Relaxed structures from a DFT study of Sb on Te's site at the coherent twin boundary on (111) in CdTe (F-43m)

They can include metastable forms and reference structures, such as a clean host or a free molecule. Learned potentials proposed many of the starting structures, and made any amorphous part.

A guest at one site (Cd120SbTe119, charge -1), relaxed in r2SCAN:
240
Lattice="13.9106 -8.0313 0 0 16.0625 0 0 0 37.8799" pbc="T T T"
Cd 6.952 -4.015 0.005
Cd 4.637 -0.001 -0.003
Cd 9.271 0.001 0.005
Cd 2.317 4.016 -0.003
Cd 11.593 4.016 0.005
Cd -0.001 8.029 0.005
Cd 4.636 8.029 0.005
Cd 9.274 8.032 0.005
Cd 13.909 8.03 -0.003
Te 6.951 -4.013 2.836
Te 11.583 -4.011 2.819
Te 0.001 0.001 2.824
Te 4.634 0.001 2.824
Te 9.269 0.002 2.836
Te 2.318 4.013 2.824
Te 6.964 4.021 2.82
Te 11.595 4.018 2.836
Te 0 8.026 2.836
Te 4.636 8.026 2.836
Te 9.278 8.033 2.836
Te 2.318 12.036 2.82
Cd 9.272 -5.351 3.791
Cd 13.901 -5.349 3.78
Cd 6.947 -1.334 3.798
Cd 11.588 -1.34 3.791
Cd 4.646 2.682 3.782
Cd 9.275 2.681 3.791
Cd 2.318 6.683 3.798
Cd 6.959 6.692 3.791
Cd 11.6 6.697 3.798
Cd 0.002 10.705 3.791
Cd 4.634 10.705 3.792
Cd 2.318 14.713 3.781
Te 9.275 -5.353 6.621
Te 2.319 -1.33 6.594
Te 6.944 -1.332 6.628
Te 11.591 -1.341 6.621
Te 0.007 2.673 6.593
Te 4.629 2.672 6.594
Te 9.272 2.679 6.621
Te 2.319 6.679 6.628
Te 6.956 6.69 6.621
Te 11.604 6.699 6.627
Te 0.003 10.708 6.621
Te 4.634 10.709 6.621
Cd 11.61 -6.677 7.587
Cd 9.265 -2.672 7.574
Cd 13.906 -2.701 7.586
Cd 11.592 1.338 7.57
Cd 6.937 1.355 7.586
Cd 4.642 5.33 7.587
Cd 9.283 5.359 7.573
Cd 2.318 9.358 7.574
Cd 6.955 9.37 7.57
Cd 0.024 13.393 7.586
Cd 4.614 13.393 7.586
Cd 2.317 1.339 7.679
Te 11.584 -6.672 10.423
Te 9.263 -2.671 10.415
Te 13.888 -2.68 10.423
Sb 2.319 1.337 10.415
Te 11.593 1.338 10.411
Te 6.967 1.359 10.423
Te 4.66 5.352 10.423
Te 9.285 5.36 10.415
Te 2.32 9.356 10.415
Te 6.956 9.369 10.411
Te 0.013 13.365 10.423
Te 4.624 13.366 10.423
Cd 9.271 -5.352 11.349
Cd 6.932 -1.325 11.329
Cd 11.587 -1.337 11.35
Cd 2.318 -1.237 11.324
Cd 0.092 2.625 11.325
Cd 4.549 2.625 11.323
Cd 9.28 2.68 11.35
Cd 2.318 6.664 11.329
Cd 6.961 6.694 11.35
Cd 11.617 6.707 11.329
Cd 0.002 10.702 11.35
Cd 4.637 10.703 11.35
Te 9.269 -5.346 14.199
Te 13.892 -5.343 14.203
Te 6.944 -1.332 14.186
Te 11.584 -1.337 14.199
Te 4.657 2.688 14.201
Te 9.28 2.685 14.199
Te 2.32 6.678 14.186
Te 6.966 6.694 14.199
Te 11.606 6.7 14.186
Te 0.005 10.699 14.199
Te 4.634 10.699 14.199
Te 2.32 14.702 14.202
Cd 6.947 -4.007 15.124
Cd 11.591 -4.015 15.146
Cd 0.022 0.012 15.122
Cd 4.617 0.012 15.122
Cd 9.263 0.003 15.124
Cd 2.32 3.991 15.122
Cd 6.957 4.016 15.145
Cd 11.602 4.024 15.125
Cd 0.005 8.019 15.124
Cd 4.635 8.019 15.124
Cd 9.287 8.035 15.125
Cd 2.319 12.046 15.146
Te 6.952 -4.014 17.978
Te 11.585 -4.011 17.996
Te 0.002 0 17.981
Te 4.637 0 17.981
Te 9.271 0.003 17.978
Te 2.32 4.015 17.981
Te 6.964 4.02 17.996
Te 11.598 4.018 17.978
Te 0.001 8.026 17.978
Te 4.638 8.026 17.978
Te 9.279 8.034 17.978
Te 2.319 12.037 17.996
Cd 11.597 -6.692 18.92
Cd 4.635 -2.674 18.92
Cd 9.266 -2.672 18.923
Cd 2.319 1.339 18.919
Cd 6.952 1.339 18.92
Cd 11.593 1.339 18.911
Cd 0.003 5.35 18.92
Cd 4.636 5.35 18.92
Cd 9.283 5.359 18.923
Cd 2.319 9.36 18.923
Cd 6.956 9.37 18.911
Cd 0.004 13.389 18.92
Te 11.593 -6.692 21.77
Te 4.638 -2.677 21.77
Te 9.271 -2.675 21.771
Te 2.319 1.339 21.769
Te 6.956 1.339 21.77
Te 11.593 1.339 21.762
Te 0 5.354 21.77
Te 4.638 5.355 21.77
Te 9.278 5.357 21.771
Te 2.319 9.366 21.771
Te 6.956 9.37 21.762
Te 0.001 13.385 21.77
Cd 9.273 -5.354 22.707
Cd 2.319 -1.338 22.709
Cd 6.953 -1.337 22.713
Cd 11.592 -1.337 22.707
Cd 0.001 2.677 22.709
Cd 4.637 2.677 22.709
Cd 9.276 2.677 22.707
Cd 2.319 6.69 22.713
Cd 6.957 6.694 22.707
Cd 11.596 6.694 22.713
Cd 0 10.707 22.707
Cd 4.638 10.707 22.707
Te 9.273 -5.354 25.552
Te 2.319 -1.339 25.555
Te 6.955 -1.338 25.557
Te 11.592 -1.338 25.552
Te 0 2.678 25.555
Te 4.638 2.678 25.555
Te 9.275 2.677 25.552
Te 2.319 6.692 25.557
Te 6.956 6.693 25.552
Te 11.593 6.693 25.557
Te 0 10.708 25.552
Te 4.637 10.708 25.552
Cd 6.955 -4.016 26.503
Cd 11.592 -4.015 26.503
Cd 0.001 0.001 26.504
Cd 4.636 0.001 26.504
Cd 9.274 0.001 26.503
Cd 2.319 4.015 26.504
Cd 6.957 4.016 26.502
Cd 11.593 4.015 26.503
Cd -0.001 8.031 26.503
Cd 4.638 8.031 26.503
Cd 9.274 8.032 26.503
Cd 2.319 12.046 26.503
Te 6.954 -4.016 29.349
Te 11.591 -4.015 29.349
Te 0 0 29.35
Te 4.636 0 29.35
Te 9.273 0 29.349
Te 2.318 4.014 29.35
Te 6.956 4.016 29.349
Te 11.592 4.015 29.349
Te -0.001 8.031 29.349
Te 4.637 8.031 29.349
Te 9.273 8.032 29.349
Te 2.318 12.046 29.349
Cd 9.273 -5.354 30.3
Cd 2.318 -1.34 30.299
Cd 6.955 -1.339 30.296
Cd 11.591 -1.338 30.3
Cd -0.001 2.677 30.299
Cd 4.637 2.677 30.299
Cd 9.274 2.677 30.3
Cd 2.318 6.692 30.296
Cd 6.956 6.693 30.3
Cd 11.592 6.693 30.296
Cd 0 10.707 30.3
Cd 4.637 10.707 30.3
Te 9.271 -5.353 33.136
Te 2.318 -1.339 33.135
Te 6.953 -1.338 33.133
Te 11.59 -1.338 33.136
Te -0.001 2.677 33.135
Te 4.637 2.677 33.135
Te 9.274 2.678 33.137
Te 2.318 6.691 33.133
Te 6.956 6.694 33.136
Te 11.593 6.694 33.133
Te -0.001 10.707 33.136
Te 4.636 10.707 33.137
Cd 11.59 -6.692 34.087
Cd 4.636 -2.678 34.088
Cd 9.27 -2.675 34.088
Cd 13.909 -2.676 34.088
Cd 2.318 1.339 34.088
Cd 6.955 1.339 34.088
Cd 11.591 1.339 34.093
Cd 4.637 5.355 34.087
Cd 9.275 5.356 34.088
Cd 2.318 9.367 34.088
Cd 6.954 9.37 34.093
Cd -0.001 13.385 34.088
Te 11.59 -6.692 36.92
Te 9.267 -2.674 36.921
Te 13.908 -2.677 36.92
Te 2.317 1.338 36.92
Te 6.955 1.339 36.92
Te 11.591 1.338 36.928
Te 4.637 5.354 36.92
Te 9.279 5.357 36.921
Te 2.317 9.363 36.921
Te 6.954 9.37 36.928
Te -0.001 13.384 36.92
Te 4.635 13.384 36.921
Cd 11.586 -4.013 37.871
Cd 6.959 4.018 37.872
Cd 2.317 12.041 37.872

A guest at one site (Cd120SbTe119, charge -1), relaxed in r2SCAN:
240
Lattice="13.9106 -8.0313 0 0 16.0625 0 0 0 37.8799" pbc="T T T"
Cd 11.59 -4.012 0.005
Cd 0.006 0.004 0.012
Cd 4.636 -0.011 -0.003
Cd 9.266 0.004 0.012
Cd 13.905 -0.001 0.006
Cd 2.308 4.021 -0.004
Cd 6.964 4.021 -0.003
Cd 11.592 4.019 0.005
Cd 4.636 8.024 0.012
Cd 9.276 8.031 0.005
Cd 2.32 12.044 0.005
Cd 6.951 12.044 0.006
Te 11.593 -4.013 2.835
Te 0.011 0.007 2.841
Te 4.636 0.007 2.811
Te 9.263 0.007 2.841
Te 13.909 -0.003 2.835
Te 2.324 4.012 2.81
Te 6.948 4.012 2.811
Te 11.59 4.019 2.835
Te 4.636 8.019 2.841
Te 9.275 8.029 2.835
Te 2.321 12.047 2.835
Te 6.952 12.047 2.835
Cd 9.273 -5.354 3.777
Cd 2.341 -1.332 3.796
Cd 6.932 -1.332 3.796
Cd 11.581 -1.332 3.785
Cd 0.016 2.694 3.796
Cd 9.256 2.694 3.796
Cd 2.313 6.67 3.796
Cd 6.96 6.67 3.795
Cd 11.602 6.699 3.784
Cd -0.001 10.708 3.777
Cd 4.636 10.697 3.785
Cd 4.635 2.677 3.887
Te 9.274 -5.354 6.614
Te 13.901 -5.37 6.627
Te 6.974 -1.34 6.627
Te 11.6 -1.343 6.622
Sb 4.638 2.677 6.616
Te 9.284 2.662 6.626
Te 2.327 6.709 6.627
Te 6.948 6.71 6.626
Te 11.585 6.688 6.621
Te 0.001 10.708 6.614
Te 4.637 10.718 6.622
Te 2.3 14.723 6.627
Cd 4.637 -2.653 7.543
Cd 2.408 1.39 7.524
Cd 6.868 1.389 7.524
Cd 0.021 5.342 7.543
Cd 4.638 5.253 7.523
Cd 9.254 5.342 7.543
Cd 9.277 -2.68 7.557
Cd 11.597 1.339 7.557
Cd 13.909 5.351 7.557
Cd 2.318 9.373 7.557
Cd 6.957 9.374 7.557
Cd 11.589 9.37 7.557
Te 11.592 -6.693 10.412
Te 4.638 -2.672 10.405
Te 9.275 -2.679 10.413
Te 2.307 1.331 10.411
Te 6.967 1.332 10.411
Te 11.594 1.338 10.412
Te 0.005 5.352 10.405
Te 4.637 5.366 10.41
Te 9.27 5.352 10.405
Te 2.319 9.37 10.413
Te 6.957 9.37 10.412
Te 0 13.384 10.412
Cd 9.275 -5.355 11.348
Cd 2.319 -1.329 11.348
Cd 6.956 -1.329 11.348
Cd 11.599 -1.343 11.341
Cd 0.009 2.673 11.348
Cd 4.637 2.676 11.314
Cd 9.266 2.673 11.348
Cd 2.328 6.687 11.348
Cd 6.947 6.687 11.348
Cd 11.587 6.689 11.341
Cd 0 10.707 11.348
Cd 4.638 10.715 11.34
Te 9.275 -5.354 14.198
Te 6.955 -1.343 14.2
Te 11.592 -1.338 14.193
Te -0.001 2.681 14.2
Te 4.638 2.677 14.181
Te 9.278 2.681 14.2
Te 2.316 6.693 14.2
Te 6.961 6.693 14.2
Te 11.596 6.694 14.193
Te 0.001 10.708 14.198
Te 4.638 10.706 14.193
Te 2.322 14.72 14.2
Cd 11.593 -4.013 15.135
Cd 0.005 0.002 15.129
Cd 4.638 0.007 15.129
Cd 9.272 0.002 15.129
Cd 2.326 4.012 15.13
Cd 6.95 4.012 15.13
Cd 11.595 4.018 15.135
Cd -0.001 8.031 15.135
Cd 4.638 8.028 15.129
Cd 9.278 8.031 15.135
Cd 2.322 12.045 15.135
Cd 6.955 12.045 15.135
Te 6.956 -4.017 17.984
Te 11.592 -4.015 17.984
Te 0.002 0 17.98
Te 4.638 0 17.98
Te 9.274 0 17.98
Te 2.32 4.015 17.98
Te 6.956 4.015 17.98
Te 11.595 4.017 17.984
Te 0 8.032 17.984
Te 4.638 8.031 17.98
Te 9.276 8.032 17.984
Te 2.32 12.045 17.984
Cd 11.595 -6.693 18.923
Cd 4.638 -2.676 18.922
Cd 9.274 -2.676 18.923
Cd 2.32 1.339 18.922
Cd 6.956 1.339 18.922
Cd 11.591 1.339 18.923
Cd 0.002 5.353 18.922
Cd 4.638 5.354 18.922
Cd 9.274 5.353 18.922
Cd 2.32 9.368 18.923
Cd 6.956 9.368 18.923
Cd 0.002 13.387 18.923
Te 11.593 -6.692 21.769
Te 4.637 -2.677 21.767
Te 9.274 -2.676 21.769
Te 2.319 1.339 21.768
Te 6.956 1.339 21.768
Te 11.592 1.339 21.769
Te 0.001 5.354 21.767
Te 4.637 5.355 21.768
Te 9.274 5.354 21.767
Te 2.319 9.37 21.769
Te 6.956 9.37 21.769
Te 0.001 13.386 21.769
Cd 9.274 -5.354 22.712
Cd 2.32 -1.338 22.713
Cd 6.955 -1.338 22.713
Cd 11.593 -1.338 22.713
Cd 0.001 2.678 22.713
Cd 4.637 2.677 22.712
Cd 9.274 2.678 22.713
Cd 2.319 6.692 22.713
Cd 6.956 6.693 22.713
Cd 11.592 6.693 22.713
Cd 0.001 10.709 22.712
Cd 4.637 10.709 22.713
Te 9.274 -5.354 25.553
Te 2.319 -1.339 25.554
Te 6.955 -1.339 25.554
Te 11.592 -1.338 25.554
Te 0 2.678 25.554
Te 4.637 2.678 25.554
Te 9.274 2.678 25.554
Te 2.318 6.693 25.554
Te 6.956 6.693 25.554
Te 11.592 6.693 25.554
Te 0 10.709 25.553
Te 4.637 10.709 25.554
Cd 6.955 -4.016 26.508
Cd 11.591 -4.015 26.508
Cd 0 0.001 26.505
Cd 4.637 0.001 26.508
Cd 9.273 0.001 26.505
Cd 2.318 4.016 26.508
Cd 6.955 4.016 26.507
Cd 11.593 4.016 26.508
Cd 0 8.032 26.508
Cd 4.637 8.031 26.505
Cd 9.274 8.032 26.508
Cd 2.318 12.047 26.508
Te 0.001 0.001 29.347
Te 4.636 0 29.349
Te 9.272 0.001 29.347
Te 2.318 4.016 29.35
Te 6.955 4.016 29.349
Te 4.636 8.03 29.347
Te 6.955 -4.017 29.35
Te 11.59 -4.015 29.35
Te 13.909 0.001 29.35
Te 11.593 4.016 29.35
Te 9.274 8.032 29.351
Te 2.318 12.046 29.35
Cd 9.273 -5.354 30.308
Cd 2.318 -1.339 30.302
Cd 6.955 -1.339 30.302
Cd 11.589 -1.337 30.302
Cd -0.001 2.678 30.302
Cd 4.636 2.677 30.304
Cd 9.274 2.678 30.302
Cd 2.317 6.694 30.302
Cd 6.955 6.693 30.302
Cd 11.594 6.694 30.302
Cd -0.001 10.709 30.308
Cd 4.636 10.706 30.302
Te 9.273 -5.354 33.141
Te 13.909 -5.353 33.135
Te 2.318 -1.339 33.135
Te 6.954 -1.339 33.135
Te 11.585 -1.335 33.135
Te 4.636 2.678 33.136
Te 9.273 2.678 33.135
Te 2.316 6.693 33.135
Te 6.955 6.693 33.135
Te 11.597 6.696 33.135
Te -0.001 10.709 33.141
Te 4.636 10.702 33.135
Cd 11.593 -6.691 34.098
Cd 9.27 -2.676 34.098
Cd 13.904 -2.674 34.086
Cd 2.317 1.339 34.092
Cd 6.955 1.338 34.093
Cd 11.589 1.34 34.098
Cd 4.636 5.356 34.093
Cd 9.277 5.357 34.085
Cd 2.317 9.368 34.098
Cd 6.955 9.368 34.098
Cd 0.001 13.387 34.098
Cd 4.636 13.38 34.085
Te 11.595 -6.691 36.929
Te 9.269 -2.674 36.929
Te 13.901 -2.672 36.914
Te 2.319 1.339 36.92
Te 6.952 1.34 36.92
Te 11.587 1.34 36.929
Te 4.636 5.352 36.92
Te 9.281 5.359 36.913
Te 2.317 9.366 36.929
Te 6.954 9.366 36.929
Te 0.002 13.388 36.929
Te 4.636 13.375 36.913

A guest at one site (Cd120SbTe119, charge -1), relaxed in r2SCAN:
240
Lattice="13.9106 -8.0313 0 0 16.0625 0 0 0 37.8799" pbc="T T T"
Cd 0 -0.001 -0.003
Cd 9.273 -0.001 -0.003
Cd 4.637 8.031 -0.003
Te 11.589 -4.014 2.828
Te 0.001 0 2.83
Te 4.637 0 2.828
Te 9.273 0 2.83
Te 13.908 0.001 2.828
Te 2.319 4.015 2.827
Te 6.955 4.015 2.827
Te 11.595 4.017 2.828
Te 4.637 8.03 2.83
Te 9.277 8.032 2.828
Te 2.319 12.043 2.828
Te 6.955 12.043 2.828
Cd 9.274 -5.354 3.789
Cd 13.909 -5.351 3.782
Cd 6.954 -1.342 3.782
Cd 11.591 -1.338 3.789
Cd 4.637 2.677 3.792
Cd 9.275 2.68 3.783
Cd 2.315 6.693 3.782
Cd 6.959 6.692 3.782
Cd 11.593 6.693 3.789
Cd 0 10.708 3.789
Cd 4.637 10.707 3.789
Cd 2.32 14.721 3.782
Te 9.274 -5.354 6.619
Te 13.907 -5.351 6.611
Te 6.955 -1.344 6.611
Te 11.594 -1.339 6.62
Te 4.638 2.677 6.616
Te 9.278 2.68 6.611
Te 2.314 6.695 6.61
Te 6.961 6.694 6.611
Te 11.592 6.692 6.62
Te 0.001 10.708 6.619
Te 4.638 10.709 6.62
Te 2.32 14.719 6.611
Cd 11.594 -6.693 7.582
Cd 4.638 -2.675 7.589
Cd 9.273 -2.676 7.582
Cd 2.312 1.335 7.572
Cd 6.963 1.334 7.574
Cd 11.591 1.339 7.582
Cd 0.002 5.353 7.589
Cd 4.637 5.362 7.573
Cd 9.273 5.353 7.589
Cd 2.32 9.368 7.582
Cd 6.956 9.368 7.582
Cd 0.002 13.387 7.582
Te 11.595 -6.694 10.416
Te 4.638 -2.665 10.422
Te 9.274 -2.675 10.416
Te 2.326 1.342 10.392
Te 6.949 1.342 10.393
Te 11.591 1.337 10.416
Te 0.011 5.348 10.422
Te 4.638 5.346 10.393
Te 9.264 5.348 10.422
Te 2.321 9.368 10.416
Te 6.954 9.369 10.416
Te 0.001 13.387 10.416
Cd 9.275 -5.355 11.361
Cd 2.314 -1.316 11.379
Cd 6.961 -1.315 11.379
Cd 11.602 -1.344 11.364
Cd 0.019 2.661 11.379
Cd 9.257 2.661 11.379
Cd 2.343 6.685 11.38
Cd 6.933 6.686 11.379
Cd 11.584 6.687 11.364
Cd 0.001 10.708 11.361
Cd 4.637 10.719 11.364
Cd 4.637 2.676 11.472
Te 9.275 -5.354 14.197
Te 13.9 -5.338 14.209
Te 6.947 -1.356 14.209
Te 11.584 -1.333 14.2
Sb 4.639 2.678 14.202
Te 9.285 2.693 14.209
Te 2.301 6.691 14.21
Te 6.975 6.693 14.209
Te 11.602 6.697 14.201
Te 0.001 10.708 14.197
Te 4.637 10.698 14.2
Te 2.329 14.707 14.209
Cd 11.588 -4.013 15.135
Cd 0.022 0.012 15.119
Cd 9.253 0.011 15.119
Cd 13.909 0.001 15.133
Cd 4.638 0.102 15.103
Cd 2.406 3.962 15.104
Cd 6.869 3.965 15.104
Cd 11.597 4.017 15.134
Cd 4.637 8.007 15.118
Cd 9.278 8.033 15.134
Cd 2.319 12.043 15.134
Cd 6.956 12.041 15.134
Te 11.587 -4.009 17.984
Te 0.012 0.007 17.975
Te 4.637 -0.023 17.984
Te 9.263 0.007 17.975
Te 13.902 0.001 17.984
Te 2.3 4.027 17.984
Te 6.975 4.027 17.984
Te 11.598 4.023 17.984
Te 4.638 8.018 17.975
Te 9.283 8.032 17.984
Te 2.323 12.038 17.984
Te 6.952 12.038 17.984
Cd 11.603 -6.69 18.911
Cd 4.637 -2.678 18.931
Cd 9.266 -2.669 18.911
Cd 11.582 1.342 18.911
Cd 2.342 1.351 18.906
Cd 6.933 1.351 18.905
Cd 4.637 5.329 18.906
Cd 0 5.354 18.931
Cd 9.275 5.355 18.931
Cd 2.321 9.358 18.911
Cd 6.953 9.358 18.911
Cd 0.009 13.393 18.911
Te 11.596 -6.69 21.764
Te 9.27 -2.676 21.764
Te 13.903 -2.672 21.781
Te 2.32 1.339 21.765
Te 6.955 1.339 21.765
Te 11.589 1.341 21.764
Te 4.637 5.353 21.765
Te 9.282 5.359 21.781
Te 2.318 9.365 21.764
Te 6.956 9.365 21.765
Te 0.005 13.387 21.764
Te 4.637 13.376 21.781
Cd 9.274 -5.354 22.698
Cd 2.321 -1.335 22.705
Cd 6.953 -1.335 22.705
Cd 11.584 -1.334 22.708
Cd 0.005 2.677 22.704
Cd 4.637 2.677 22.704
Cd 9.269 2.677 22.705
Cd 2.321 6.688 22.705
Cd 6.954 6.688 22.705
Cd 11.601 6.698 22.708
Cd 0 10.708 22.698
Cd 4.637 10.698 22.708
Te 9.274 -5.354 25.549
Te 0 10.708 25.549
Te 2.319 -1.339 25.554
Te 6.955 -1.339 25.554
Te 11.589 -1.337 25.557
Te 0 2.677 25.554
Te 4.637 2.677 25.554
Te 9.274 2.677 25.554
Te 2.318 6.693 25.554
Te 6.956 6.693 25.555
Te 11.596 6.695 25.557
Te 4.637 10.704 25.557
Cd 6.956 -4.017 26.497
Cd 11.592 -4.016 26.497
Cd 0.003 0.001 26.502
Cd 4.637 0 26.499
Cd 9.271 0.001 26.502
Cd 2.319 4.015 26.499
Cd 6.955 4.015 26.499
Cd 11.593 4.016 26.497
Cd 0 8.032 26.497
Cd 4.637 8.028 26.502
Cd 9.274 8.032 26.497
Cd 2.318 12.046 26.497
Te 6.955 -4.016 29.348
Te 11.592 -4.016 29.348
Te 4.637 0 29.349
Te 2.318 4.015 29.349
Te 6.955 4.015 29.35
Te 11.592 4.015 29.348
Te 0 8.031 29.348
Te 9.274 8.031 29.348
Te 2.318 12.046 29.348
Te 0 0 29.352
Te 9.273 0 29.352
Te 4.637 8.03 29.352
Cd 9.274 -5.355 30.294
Cd 2.319 -1.34 30.295
Cd 6.954 -1.34 30.295
Cd 11.592 -1.339 30.294
Cd 0 2.678 30.295
Cd 4.637 2.677 30.295
Cd 9.274 2.678 30.295
Cd 2.317 6.692 30.295
Cd 6.956 6.692 30.295
Cd 11.592 6.692 30.294
Cd 0 10.708 30.295
Cd 4.637 10.708 30.294
Te 9.273 -5.354 33.135
Te 2.319 -1.339 33.135
Te 6.954 -1.339 33.135
Te 11.592 -1.339 33.135
Te 0 2.677 33.135
Te 4.636 2.677 33.136
Te 9.273 2.677 33.135
Te 2.318 6.692 33.135
Te 6.955 6.692 33.135
Te 11.592 6.692 33.135
Te 0 10.708 33.135
Te 4.636 10.708 33.135
Cd 11.592 -6.693 34.084
Cd 4.637 -2.678 34.085
Cd 9.273 -2.677 34.084
Cd 2.318 1.338 34.084
Cd 6.955 1.338 34.084
Cd 11.591 1.338 34.084
Cd -0.001 5.354 34.085
Cd 4.636 5.354 34.084
Cd 9.274 5.354 34.085
Cd 2.318 9.369 34.084
Cd 6.955 9.369 34.084
Cd 0 13.385 34.084
Te 11.593 -6.693 36.921
Te 4.636 -2.678 36.922
Te 9.272 -2.677 36.921
Te 2.318 1.338 36.921
Te 6.955 1.338 36.921
Te 11.591 1.339 36.921
Te -0.001 5.354 36.922
Te 4.636 5.354 36.921
Te 9.274 5.354 36.922
Te 2.318 9.368 36.921
Te 6.955 9.368 36.921
Te 0.001 13.385 36.921
Cd 11.59 -4.015 37.874
Cd 4.636 0 37.875
Cd 13.909 0 37.874
Cd 2.318 4.015 37.875
Cd 6.955 4.015 37.875
Cd 11.593 4.016 37.875
Cd 9.275 8.032 37.874
Cd 2.318 12.045 37.875
Cd 6.955 12.045 37.875
